Relaxed point defects in Be2N6Mg2Mo2Ca (P-3m1)

Each is one defect in a periodic cell, named by the atoms that it adds and removes. Nearby atoms may have rearranged, and its site needn't be the most stable one. Unless it was free, the lattice is the bulk crystal's, which may come from another functional.

Be in place of one N atom (Be19Ca9Mg18Mo18N53, charge -1), loosely relaxed in r2SCAN:
117
Lattice="8.8702 0 0 4.4351 7.6818 0 0 0 16.0172" pbc="T T T"
Be 4.442 0.864 0.639
Be 7.388 0.864 0.639
Be 2.968 3.416 0.639
Be 5.915 3.416 0.646
Be 8.863 3.416 0.639
Be 4.442 5.967 0.639
Be 7.389 5.968 0.639
Be 10.35 5.977 0.642
Be 1.48 0.855 0.682
N 2.954 1.705 1.12
N 5.91 1.706 1.106
N 8.865 1.705 1.119
N 4.433 4.264 1.106
N 7.387 4.264 1.106
N 10.345 4.27 1.11
N 5.91 6.823 1.119
N 8.871 6.823 1.111
N 11.82 6.823 1.112
Mg 5.913 0.006 2.529
Mg 4.433 2.56 2.539
Mg 7.392 2.56 2.54
Mg 10.348 2.663 2.521
Mg 2.961 5.118 2.529
Mg 5.913 5.121 2.54
Mg 8.867 5.119 2.527
Mg 7.48 7.63 2.522
Mg 13.214 7.629 2.518
N 4.483 0.861 3.838
N 7.351 0.861 3.839
N 2.986 3.453 3.838
N 8.845 3.457 3.842
N 4.421 5.936 3.841
N 7.415 5.931 3.845
N 10.35 5.976 3.83
N 5.917 3.418 3.853
Be 1.475 0.854 4.014
Mo 3.036 1.754 5.137
Mo 8.783 1.762 5.14
Mo 10.352 4.283 5.134
Mo 5.918 6.73 5.141
Mo 8.885 6.824 5.134
Mo 11.814 6.821 5.132
Mo 5.915 1.693 5.151
Mo 4.419 4.273 5.151
Mo 7.407 4.27 5.154
N 1.482 0.86 6.329
N 4.469 0.835 6.401
N 7.366 0.834 6.4
N 5.919 3.421 6.398
N 2.954 3.455 6.404
N 8.887 3.459 6.405
N 4.404 5.964 6.398
N 7.436 5.965 6.401
N 10.356 5.981 6.387
Ca 0.011 0.007 7.951
Ca 2.949 0.008 7.953
Ca 1.481 2.552 7.956
Ca 4.435 2.562 7.984
Ca 7.398 2.563 7.984
Ca 5.917 5.127 7.985
Ca 8.882 5.129 8.005
Ca 11.822 5.127 8.002
Ca 10.35 7.676 8.002
N 2.95 1.701 9.616
N 5.909 1.704 9.62
N 8.866 1.701 9.616
N 4.431 4.263 9.62
N 7.385 4.262 9.621
N 10.344 4.256 9.623
N 5.908 6.826 9.616
N 8.858 6.828 9.623
N 11.829 6.828 9.623
Mo 1.475 0.851 10.866
Mo 4.431 0.851 10.871
Mo 7.389 0.851 10.871
Mo 2.953 3.41 10.871
Mo 5.91 3.411 10.873
Mo 8.868 3.411 10.871
Mo 4.432 5.973 10.871
Mo 7.388 5.973 10.871
Mo 10.346 5.973 10.874
N 2.953 1.704 12.161
N 5.91 1.704 12.163
N 8.867 1.704 12.161
N 4.431 4.265 12.163
N 7.389 4.265 12.163
N 10.345 4.264 12.164
N 5.91 6.826 12.161
N 8.866 6.826 12.164
N 11.824 6.826 12.164
Mg 0.002 0.002 13.486
Mg 2.956 0.002 13.486
Mg 5.915 0.001 13.486
Mg 1.479 2.56 13.486
Mg 4.435 2.561 13.486
Mg 7.394 2.561 13.486
Mg 2.958 5.122 13.486
Mg 5.914 5.123 13.486
Mg 8.871 5.122 13.486
N 1.482 0.857 14.887
N 4.436 0.857 14.884
N 7.397 0.857 14.884
N 2.959 3.415 14.884
N 5.917 3.417 14.878
N 8.874 3.415 14.884
N 4.439 5.979 14.884
N 7.394 5.979 14.884
N 10.352 5.978 14.883
Be 2.946 1.701 15.365
Be 5.911 1.709 15.361
Be 8.876 1.7 15.365
Be 4.436 4.264 15.361
Be 7.387 4.264 15.361
Be 10.347 4.265 15.361
Be 5.911 6.836 15.365
Be 8.867 6.827 15.362
Be 11.826 6.827 15.361

Be in place of one N atom (Be19Ca9Mg18Mo18N53, charge -3), loosely relaxed in r2SCAN:
117
Lattice="8.8702 0 0 4.4351 7.6818 0 0 0 16.0172" pbc="T T T"
Be 4.44 0.87 0.633
Be 7.389 0.87 0.633
Be 2.972 3.411 0.633
Be 8.858 3.411 0.634
Be 4.447 5.965 0.633
Be 7.382 5.966 0.634
Be 10.35 5.976 0.644
Be 1.48 0.855 0.703
Be 5.915 3.416 0.656
N 2.979 1.719 1.061
N 5.909 1.705 1.097
N 8.839 1.72 1.06
N 4.432 4.263 1.097
N 7.387 4.264 1.099
N 10.344 4.265 1.095
N 5.91 6.793 1.06
N 8.867 6.824 1.095
N 11.822 6.824 1.095
Mg 5.913 0.006 2.545
Mg 10.349 2.61 2.519
Mg 2.962 5.118 2.545
Mg 8.864 5.118 2.546
Mg 7.435 7.657 2.519
Mg 13.26 7.656 2.518
Mg 4.421 2.552 2.564
Mg 7.405 2.551 2.566
Mg 5.912 5.137 2.566
N 4.47 0.853 3.839
N 7.362 0.853 3.842
N 2.972 3.446 3.84
N 8.858 3.448 3.849
N 4.42 5.95 3.845
N 10.351 5.977 3.832
Be 1.479 0.854 3.92
N 5.918 3.418 3.853
N 7.414 5.948 3.851
Mo 10.353 4.28 5.147
Mo 8.883 6.827 5.146
Mo 11.819 6.824 5.144
Mo 3.003 1.735 5.184
Mo 5.909 1.699 5.158
Mo 8.826 1.739 5.186
Mo 4.422 4.267 5.158
Mo 7.405 4.272 5.159
Mo 5.919 6.776 5.187
N 4.467 0.831 6.424
N 7.365 0.832 6.418
N 1.485 0.861 6.417
N 5.919 3.42 6.402
N 2.95 3.456 6.425
N 8.893 3.463 6.423
N 4.401 5.965 6.418
N 7.444 5.971 6.421
N 10.355 5.981 6.396
Ca 0.004 0.004 7.962
Ca 2.958 0.006 7.967
Ca 1.482 2.561 7.969
Ca 4.436 2.563 7.967
Ca 7.401 2.562 7.963
Ca 5.918 5.132 7.963
Ca 8.884 5.13 7.994
Ca 11.821 5.13 7.992
Ca 10.351 7.675 7.991
N 2.953 1.703 9.625
N 5.908 1.702 9.623
N 8.862 1.702 9.625
N 4.428 4.264 9.623
N 7.387 4.263 9.625
N 10.342 4.26 9.633
N 5.907 6.824 9.625
N 8.86 6.825 9.634
N 11.824 6.825 9.633
Mo 1.477 0.853 10.871
Mo 4.431 0.852 10.873
Mo 7.39 0.852 10.873
Mo 2.953 3.409 10.873
Mo 5.912 3.413 10.867
Mo 8.868 3.408 10.875
Mo 4.435 5.973 10.873
Mo 7.385 5.973 10.875
Mo 10.345 5.973 10.878
N 2.953 1.704 12.163
N 5.909 1.705 12.161
N 8.866 1.702 12.163
N 4.432 4.263 12.161
N 7.388 4.264 12.162
N 10.343 4.262 12.166
N 5.908 6.826 12.162
N 8.863 6.825 12.166
N 11.826 6.826 12.165
Mg 0.002 0.001 13.484
Mg 2.955 0.002 13.484
Mg 5.914 0.001 13.481
Mg 1.479 2.559 13.483
Mg 4.435 2.561 13.479
Mg 7.393 2.561 13.48
Mg 2.957 5.122 13.481
Mg 5.914 5.123 13.479
Mg 8.871 5.122 13.482
N 1.481 0.856 14.864
N 4.443 0.854 14.863
N 7.389 0.854 14.862
N 2.96 3.422 14.863
N 5.917 3.417 14.871
N 8.873 3.422 14.863
N 4.433 5.974 14.862
N 7.399 5.974 14.863
N 10.352 5.978 14.874
Be 2.95 1.702 15.358
Be 5.911 1.708 15.355
Be 8.872 1.702 15.358
Be 4.435 4.264 15.355
Be 7.387 4.264 15.355
Be 10.346 4.266 15.358
Be 5.911 6.831 15.359
Be 8.868 6.826 15.358
Be 11.824 6.826 15.358

Be in place of one N atom (Be19Ca9Mg18Mo18N53, charge -2, atomic moments summing to 0.7 μB), loosely relaxed in r2SCAN:
117
Lattice="8.8702 0 0 4.4351 7.6818 0 0 0 16.0172" pbc="T T T"
Be 4.441 0.868 0.637
Be 7.388 0.868 0.636
Be 2.971 3.413 0.637
Be 8.859 3.413 0.637
Be 4.445 5.965 0.636
Be 7.385 5.966 0.637
Be 10.35 5.976 0.645
Be 1.48 0.855 0.69
Be 5.915 3.416 0.655
N 2.968 1.712 1.086
N 5.91 1.706 1.102
N 8.85 1.713 1.086
N 4.433 4.263 1.102
N 7.387 4.264 1.103
N 10.344 4.267 1.102
N 5.91 6.806 1.086
N 8.869 6.823 1.102
N 11.82 6.823 1.102
Mg 5.912 0.007 2.54
Mg 10.348 2.641 2.515
Mg 2.962 5.117 2.54
Mg 8.864 5.118 2.54
Mg 7.461 7.641 2.515
Mg 13.233 7.64 2.511
Mg 4.426 2.555 2.555
Mg 7.399 2.555 2.556
Mg 5.912 5.13 2.556
N 4.471 0.857 3.839
N 7.363 0.857 3.84
N 2.978 3.446 3.84
N 8.853 3.448 3.846
N 4.423 5.948 3.842
N 7.411 5.944 3.847
N 10.351 5.977 3.831
Be 1.477 0.853 3.914
N 5.917 3.416 3.851
Mo 10.352 4.278 5.141
Mo 8.882 6.827 5.141
Mo 11.818 6.825 5.139
Mo 3.002 1.735 5.163
Mo 5.913 1.699 5.154
Mo 8.824 1.738 5.164
Mo 4.429 4.271 5.155
Mo 7.401 4.272 5.156
Mo 5.917 6.774 5.165
N 4.466 0.835 6.413
N 7.368 0.834 6.41
N 1.485 0.86 6.397
N 5.919 3.418 6.405
N 2.954 3.454 6.413
N 8.888 3.458 6.411
N 4.403 5.967 6.408
N 7.437 5.97 6.41
N 10.355 5.981 6.392
Ca 0.004 0.004 7.957
Ca 2.959 0.004 7.962
Ca 1.482 2.564 7.964
Ca 4.434 2.562 7.971
Ca 7.401 2.562 7.969
Ca 5.918 5.13 7.968
Ca 8.884 5.13 7.994
Ca 11.821 5.129 7.992
Ca 10.351 7.675 7.992
N 2.952 1.702 9.622
N 5.908 1.706 9.618
N 8.864 1.701 9.622
N 4.432 4.262 9.618
N 7.385 4.262 9.62
N 10.343 4.261 9.63
N 5.906 6.823 9.621
N 8.862 6.825 9.63
N 11.827 6.826 9.628
Mo 1.475 0.85 10.869
Mo 4.434 0.85 10.872
Mo 7.384 0.851 10.872
Mo 2.953 3.413 10.872
Mo 5.91 3.412 10.87
Mo 8.865 3.411 10.872
Mo 4.431 5.969 10.872
Mo 7.387 5.971 10.872
Mo 10.348 5.975 10.878
N 2.953 1.704 12.162
N 5.909 1.707 12.165
N 8.866 1.703 12.162
N 4.433 4.263 12.165
N 7.386 4.264 12.164
N 10.344 4.265 12.166
N 5.909 6.825 12.163
N 8.865 6.825 12.167
N 11.825 6.826 12.167
Mg 0.002 0.002 13.488
Mg 2.956 0.001 13.488
Mg 5.914 0.002 13.488
Mg 1.479 2.56 13.488
Mg 4.434 2.561 13.487
Mg 7.394 2.56 13.487
Mg 2.958 5.122 13.488
Mg 5.914 5.123 13.487
Mg 8.87 5.122 13.488
N 1.481 0.856 14.875
N 4.44 0.855 14.873
N 7.392 0.855 14.872
N 2.96 3.419 14.873
N 5.917 3.417 14.875
N 8.873 3.419 14.872
N 4.436 5.976 14.873
N 7.397 5.976 14.872
N 10.352 5.978 14.879
Be 2.949 1.702 15.364
Be 5.911 1.709 15.359
Be 8.873 1.702 15.364
Be 4.436 4.264 15.359
Be 7.387 4.264 15.359
Be 10.346 4.266 15.361
Be 5.911 6.833 15.364
Be 8.868 6.826 15.362
Be 11.825 6.826 15.362

Be in place of one Mo atom (Be19Ca9Mg18Mo17N54, charge -2), loosely relaxed in r2SCAN:
117
Lattice="8.8702 0 0 4.4351 7.6818 0 0 0 16.0172" pbc="T T T"
Be 4.437 0.861 0.645
Be 7.388 5.975 0.644
Be 10.356 5.975 0.644
Be 1.476 0.858 0.673
Be 7.398 0.858 0.674
Be 2.948 3.41 0.664
Be 5.927 3.409 0.665
Be 8.872 3.413 0.672
Be 4.437 5.991 0.665
N 2.956 1.703 1.107
N 5.906 1.704 1.107
N 8.867 1.705 1.127
N 4.431 4.265 1.114
N 7.387 4.269 1.105
N 10.345 4.268 1.106
N 5.912 6.823 1.106
N 8.867 6.827 1.106
N 11.821 6.823 1.106
Mg 4.433 2.559 2.533
Mg 5.915 5.123 2.534
Mg 8.87 5.134 2.522
Mg 11.824 5.122 2.534
Mg 7.399 7.678 2.525
Mg 10.344 7.68 2.528
Mg 8.871 0.048 2.638
Mg 7.433 2.539 2.636
Mg 10.308 2.538 2.631
N 1.569 0.801 3.831
N 7.313 0.81 3.824
N 4.439 0.854 3.843
N 2.955 3.414 3.826
N 5.918 3.413 3.833
N 8.869 3.526 3.831
N 4.437 5.979 3.836
N 7.4 5.981 3.845
N 10.348 5.98 3.842
Mo 2.94 1.686 5.113
Mo 5.923 1.684 5.115
Mo 4.429 4.262 5.131
Mo 7.406 4.272 5.117
Mo 10.321 4.266 5.113
Mo 5.922 6.835 5.117
Mo 8.868 6.827 5.127
Mo 11.814 6.844 5.114
Be 8.875 1.704 5.771
N 1.44 0.879 6.372
N 4.438 0.857 6.377
N 7.44 0.881 6.377
N 2.951 3.411 6.372
N 5.922 3.409 6.368
N 8.873 3.374 6.369
N 4.435 5.986 6.368
N 7.397 5.98 6.374
N 10.351 5.98 6.376
Ca 2.949 0.004 7.952
Ca 5.925 0.006 7.953
Ca 1.491 2.57 7.967
Ca 4.435 2.564 7.957
Ca 7.382 2.572 7.967
Ca 2.956 5.121 7.955
Ca 5.916 5.122 7.951
Ca 8.871 5.115 7.952
Ca 4.438 7.667 7.971
N 2.954 1.701 9.613
N 5.904 1.702 9.612
N 8.863 1.701 9.612
N 4.429 4.262 9.608
N 7.385 4.267 9.612
N 10.342 4.267 9.613
N 5.911 6.821 9.611
N 8.864 6.824 9.608
N 11.819 6.82 9.612
Mo 4.432 0.849 10.865
Mo 7.387 0.85 10.865
Mo 1.474 0.851 10.864
Mo 2.951 3.412 10.864
Mo 5.91 3.413 10.864
Mo 8.866 3.41 10.864
Mo 4.432 5.971 10.864
Mo 7.386 5.971 10.864
Mo 10.344 5.974 10.865
N 2.953 1.704 12.157
N 5.909 1.704 12.157
N 8.865 1.703 12.157
N 4.431 4.264 12.156
N 7.388 4.264 12.158
N 10.344 4.265 12.157
N 5.909 6.826 12.158
N 8.865 6.825 12.157
N 11.824 6.824 12.157
Mg 0.001 0.002 13.493
Mg 2.956 0.002 13.491
Mg 5.915 0.002 13.491
Mg 1.478 2.561 13.493
Mg 4.436 2.562 13.494
Mg 7.393 2.561 13.493
Mg 2.958 5.122 13.494
Mg 5.913 5.122 13.494
Mg 8.871 5.121 13.491
N 1.479 0.858 14.882
N 4.438 0.856 14.876
N 7.398 0.859 14.882
N 2.959 3.417 14.879
N 5.917 3.417 14.879
N 8.873 3.415 14.882
N 4.438 5.979 14.879
N 7.396 5.979 14.875
N 10.351 5.979 14.875
Be 2.95 1.706 15.372
Be 5.916 1.706 15.372
Be 8.868 1.706 15.377
Be 4.433 4.266 15.378
Be 7.391 4.262 15.372
Be 10.344 4.262 15.372
Be 5.908 6.831 15.371
Be 8.868 6.827 15.365
Be 11.828 6.831 15.372

Be in place of one Mo atom (Be19Ca9Mg18Mo17N54, charge -1, atomic moments summing to 0.9 μB), loosely relaxed in r2SCAN:
117
Lattice="8.8702 0 0 4.4351 7.6818 0 0 0 16.0172" pbc="T T T"
Be 4.436 0.861 0.639
Be 7.386 5.973 0.639
Be 10.355 5.974 0.639
Be 1.475 0.857 0.665
Be 7.396 0.857 0.664
Be 2.946 3.409 0.659
Be 5.925 3.409 0.658
Be 8.871 3.411 0.665
Be 4.436 5.989 0.658
N 2.954 1.704 1.113
N 5.906 1.704 1.11
N 8.866 1.704 1.13
N 4.431 4.264 1.119
N 7.386 4.267 1.112
N 10.344 4.266 1.114
N 5.911 6.823 1.111
N 8.866 6.826 1.114
N 11.821 6.822 1.11
Mg 4.433 2.56 2.517
Mg 5.911 5.12 2.52
Mg 8.869 5.129 2.508
Mg 11.824 5.119 2.517
Mg 7.396 7.679 2.507
Mg 10.341 7.679 2.507
Mg 8.865 0.043 2.607
Mg 7.426 2.533 2.607
Mg 10.309 2.536 2.609
N 1.56 0.791 3.834
N 7.302 0.798 3.82
N 2.957 3.414 3.837
N 5.925 3.408 3.84
N 8.86 3.518 3.838
N 4.434 5.989 3.841
N 10.35 5.981 3.85
N 4.438 0.857 3.851
N 7.402 5.985 3.853
Mo 2.945 1.688 5.113
Mo 5.915 1.681 5.107
Mo 4.437 4.267 5.13
Mo 7.435 4.286 5.111
Mo 10.324 4.269 5.114
Mo 8.873 6.831 5.131
Mo 11.806 6.842 5.109
Mo 5.945 6.853 5.112
Be 8.869 1.703 5.776
N 1.441 0.869 6.375
N 4.444 0.863 6.371
N 7.432 0.876 6.374
N 2.955 3.413 6.364
N 5.933 3.402 6.358
N 8.866 3.379 6.371
N 4.434 5.998 6.359
N 7.399 5.983 6.372
N 10.357 5.983 6.374
Ca 2.954 0.007 7.975
Ca 5.922 0.007 7.977
Ca 1.489 2.568 7.98
Ca 4.436 2.567 7.973
Ca 7.381 2.569 7.989
Ca 2.959 5.119 7.972
Ca 5.914 5.12 7.966
Ca 8.873 5.117 7.974
Ca 4.435 7.668 7.992
N 2.956 1.702 9.61
N 5.903 1.704 9.611
N 8.863 1.701 9.612
N 4.429 4.263 9.606
N 7.387 4.267 9.61
N 10.344 4.268 9.61
N 5.91 6.821 9.61
N 8.864 6.823 9.607
N 11.82 6.82 9.612
Mo 4.434 0.848 10.867
Mo 1.477 0.854 10.865
Mo 7.384 0.851 10.866
Mo 2.95 3.411 10.865
Mo 5.91 3.415 10.865
Mo 8.87 3.41 10.865
Mo 4.433 5.969 10.866
Mo 7.386 5.972 10.865
Mo 10.345 5.976 10.867
N 2.954 1.704 12.157
N 5.909 1.706 12.157
N 8.865 1.703 12.156
N 4.43 4.263 12.156
N 7.39 4.264 12.156
N 10.344 4.266 12.157
N 5.909 6.827 12.156
N 8.865 6.824 12.157
N 11.824 6.826 12.157
Mg 0.001 0.002 13.495
Mg 2.956 0.002 13.493
Mg 5.915 0.002 13.492
Mg 1.478 2.561 13.493
Mg 4.435 2.562 13.496
Mg 7.393 2.561 13.494
Mg 2.958 5.122 13.496
Mg 5.913 5.122 13.495
Mg 8.87 5.121 13.493
N 1.478 0.858 14.885
N 4.437 0.855 14.88
N 7.396 0.858 14.885
N 2.958 3.417 14.884
N 5.917 3.417 14.882
N 8.873 3.414 14.885
N 4.438 5.978 14.882
N 7.395 5.978 14.879
N 10.349 5.978 14.88
Be 2.949 1.706 15.37
Be 5.914 1.706 15.369
Be 8.867 1.705 15.373
Be 4.432 4.266 15.376
Be 7.391 4.262 15.37
Be 10.343 4.262 15.37
Be 5.908 6.83 15.369
Be 8.867 6.826 15.363
Be 11.827 6.83 15.369

Be in place of one Mo atom (Be19Ca9Mg18Mo17N54, charge -3, atomic moments summing to 0.8 μB), loosely relaxed in r2SCAN:
117
Lattice="8.8702 0 0 4.4351 7.6818 0 0 0 16.0172" pbc="T T T"
Be 4.436 0.86 0.647
Be 7.388 5.974 0.647
Be 10.354 5.974 0.647
Be 1.475 0.857 0.679
Be 7.397 0.858 0.68
Be 2.946 3.409 0.67
Be 5.927 3.408 0.671
Be 8.871 3.411 0.679
Be 4.436 5.991 0.671
N 2.956 1.703 1.099
N 5.905 1.703 1.098
N 8.866 1.704 1.117
N 4.431 4.264 1.11
N 7.385 4.268 1.099
N 10.345 4.267 1.099
N 5.911 6.821 1.099
N 8.866 6.825 1.097
N 11.82 6.821 1.098
Mg 4.433 2.554 2.547
Mg 5.918 5.124 2.549
Mg 8.87 5.131 2.537
Mg 11.82 5.124 2.548
Mg 7.399 7.677 2.538
Mg 10.342 7.678 2.539
Mg 8.87 0.055 2.66
Mg 7.439 2.534 2.659
Mg 10.301 2.533 2.657
N 1.566 0.802 3.813
N 4.438 0.849 3.828
N 7.31 0.807 3.807
N 2.96 3.417 3.826
N 5.914 3.419 3.83
N 8.869 3.518 3.815
N 4.438 5.974 3.831
N 7.402 5.982 3.839
N 10.344 5.982 3.83
Mo 2.946 1.695 5.117
Mo 5.921 1.695 5.117
Mo 4.434 4.266 5.131
Mo 7.404 4.268 5.119
Mo 10.333 4.266 5.117
Mo 5.917 6.837 5.12
Mo 8.87 6.829 5.124
Mo 11.822 6.839 5.118
Be 8.876 1.71 5.774
N 1.433 0.887 6.383
N 4.441 0.855 6.386
N 7.446 0.887 6.384
N 2.959 3.416 6.377
N 5.919 3.415 6.374
N 8.875 3.363 6.381
N 4.438 5.98 6.375
N 7.396 5.98 6.374
N 10.351 5.982 6.385
Ca 2.949 0.007 7.932
Ca 5.929 0.01 7.934
Ca 4.437 2.562 7.944
Ca 5.919 5.125 7.939
Ca 8.872 5.114 7.932
Ca 11.827 5.124 7.943
Ca 1.491 2.57 7.953
Ca 7.386 2.571 7.953
Ca 4.439 7.673 7.954
N 2.951 1.7 9.615
N 5.905 1.701 9.615
N 8.865 1.703 9.615
N 4.43 4.264 9.611
N 7.384 4.267 9.614
N 10.342 4.265 9.616
N 5.911 6.819 9.614
N 8.866 6.825 9.611
N 11.818 6.822 9.615
Mo 1.472 0.848 10.865
Mo 4.43 0.85 10.866
Mo 7.39 0.851 10.866
Mo 2.955 3.412 10.866
Mo 5.908 3.41 10.866
Mo 8.863 3.412 10.865
Mo 4.43 5.973 10.866
Mo 7.39 5.972 10.865
Mo 10.342 5.971 10.866
N 2.951 1.703 12.16
N 5.909 1.703 12.16
N 8.866 1.704 12.16
N 4.431 4.265 12.159
N 7.386 4.265 12.16
N 10.343 4.263 12.16
N 5.909 6.824 12.16
N 8.866 6.826 12.159
N 11.822 6.825 12.16
Mg 2.955 0.001 13.49
Mg 5.915 0.002 13.49
Mg 8.87 0.002 13.491
Mg 4.435 2.562 13.493
Mg 7.392 2.561 13.492
Mg 10.348 2.561 13.492
Mg 2.957 5.122 13.493
Mg 5.913 5.122 13.493
Mg 8.87 5.121 13.489
N 1.479 0.858 14.877
N 4.438 0.855 14.871
N 7.397 0.858 14.877
N 2.959 3.417 14.875
N 5.916 3.417 14.875
N 8.873 3.414 14.877
N 4.437 5.978 14.875
N 7.395 5.978 14.87
N 10.35 5.978 14.871
Be 2.949 1.706 15.373
Be 5.915 1.706 15.373
Be 8.867 1.705 15.378
Be 4.432 4.266 15.38
Be 7.39 4.261 15.373
Be 10.344 4.261 15.373
Be 5.907 6.83 15.373
Be 8.867 6.826 15.365
Be 11.827 6.83 15.373

Mo in place of one N atom (Be18Ca9Mg18Mo19N53, charge +1, atomic moments summing to 1.7 μB), loosely relaxed in r2SCAN:
117
Lattice="8.8702 0 0 4.4351 7.6818 0 0 0 16.0172" pbc="T T T"
Be 1.488 0.86 0.623
Be 4.45 0.867 0.62
Be 7.399 0.86 0.622
Be 2.975 3.421 0.62
Be 5.914 3.415 0.614
Be 8.881 3.42 0.623
Be 4.443 5.98 0.622
Be 7.402 5.983 0.623
Be 10.368 5.987 0.619
N 2.969 1.714 1.097
N 5.916 1.712 1.104
N 8.872 1.713 1.101
N 4.44 4.266 1.104
N 7.394 4.268 1.099
N 10.362 4.272 1.102
N 5.92 6.826 1.101
N 8.881 6.836 1.102
N 11.833 6.831 1.103
Mg 7.381 2.578 2.444
Mg 5.924 5.103 2.443
Mg 0.008 0.005 2.457
Mg 2.98 0.023 2.458
Mg 5.917 0.009 2.477
Mg 1.511 2.569 2.458
Mg 4.437 2.561 2.495
Mg 2.967 5.12 2.477
Mg 8.91 5.143 2.451
N 1.509 0.873 3.734
N 8.909 3.509 3.747
N 7.495 5.959 3.746
N 4.453 0.867 3.838
N 7.363 0.855 3.786
N 2.978 3.426 3.837
N 5.91 3.415 3.822
N 4.42 5.952 3.786
N 10.391 5.999 3.833
Mo 8.808 1.852 4.905
Mo 6.009 6.7 4.9
Mo 2.945 1.703 5.124
Mo 5.919 1.724 5.115
Mo 4.451 4.266 5.114
Mo 7.418 4.281 5.082
Mo 10.382 4.289 5.109
Mo 8.905 6.847 5.108
Mo 11.831 6.833 5.1
N 8.896 3.443 6.312
N 7.428 5.984 6.311
N 7.489 0.829 6.385
N 4.443 0.86 6.381
N 2.965 3.421 6.382
N 5.941 3.434 6.367
N 10.382 5.996 6.366
N 4.462 6.076 6.383
Mo 0.773 0.446 6.552
Ca 5.915 0.008 8
Ca 4.446 2.567 7.998
Ca 7.432 2.56 7.982
Ca 2.964 5.121 8.001
Ca 8.874 5.125 7.979
Ca 5.933 5.157 7.984
Ca 10.372 2.625 8.104
Ca 7.461 7.671 8.104
Ca 13.165 7.602 8.559
N 5.92 1.7 9.636
N 4.432 4.276 9.635
N 7.394 4.267 9.627
N 2.959 1.707 9.66
N 8.859 1.744 9.714
N 10.335 4.286 9.661
N 5.941 6.801 9.713
N 8.88 6.806 9.662
N 11.709 6.76 9.751
Mo 1.487 0.86 10.944
Mo 4.437 0.854 10.901
Mo 2.956 3.414 10.9
Mo 5.911 3.414 10.882
Mo 8.862 3.417 10.913
Mo 7.389 5.965 10.912
Mo 10.318 5.957 10.946
Mo 7.362 0.859 10.954
Mo 4.427 5.948 10.954
N 2.965 1.711 12.192
N 5.898 1.719 12.187
N 8.863 1.711 12.214
N 4.436 4.249 12.186
N 7.387 4.264 12.181
N 10.34 4.257 12.2
N 5.913 6.821 12.214
N 8.856 6.826 12.2
N 11.811 6.819 12.229
Mg 0.004 0.003 13.529
Mg 2.962 0.003 13.521
Mg 5.912 0.003 13.524
Mg 1.482 2.565 13.521
Mg 4.438 2.564 13.514
Mg 7.396 2.569 13.519
Mg 2.957 5.121 13.524
Mg 5.922 5.122 13.518
Mg 8.872 5.123 13.526
N 1.489 0.861 14.89
N 4.446 0.861 14.884
N 7.399 0.862 14.888
N 2.968 3.422 14.884
N 5.922 3.421 14.883
N 8.88 3.424 14.89
N 4.445 5.979 14.888
N 7.404 5.981 14.89
N 10.358 5.982 14.89
Be 2.964 1.711 15.363
Be 5.919 1.709 15.36
Be 8.873 1.712 15.366
Be 4.44 4.271 15.361
Be 7.396 4.27 15.368
Be 10.355 4.272 15.367
Be 5.919 6.828 15.366
Be 8.877 6.832 15.367
Be 11.832 6.832 15.363
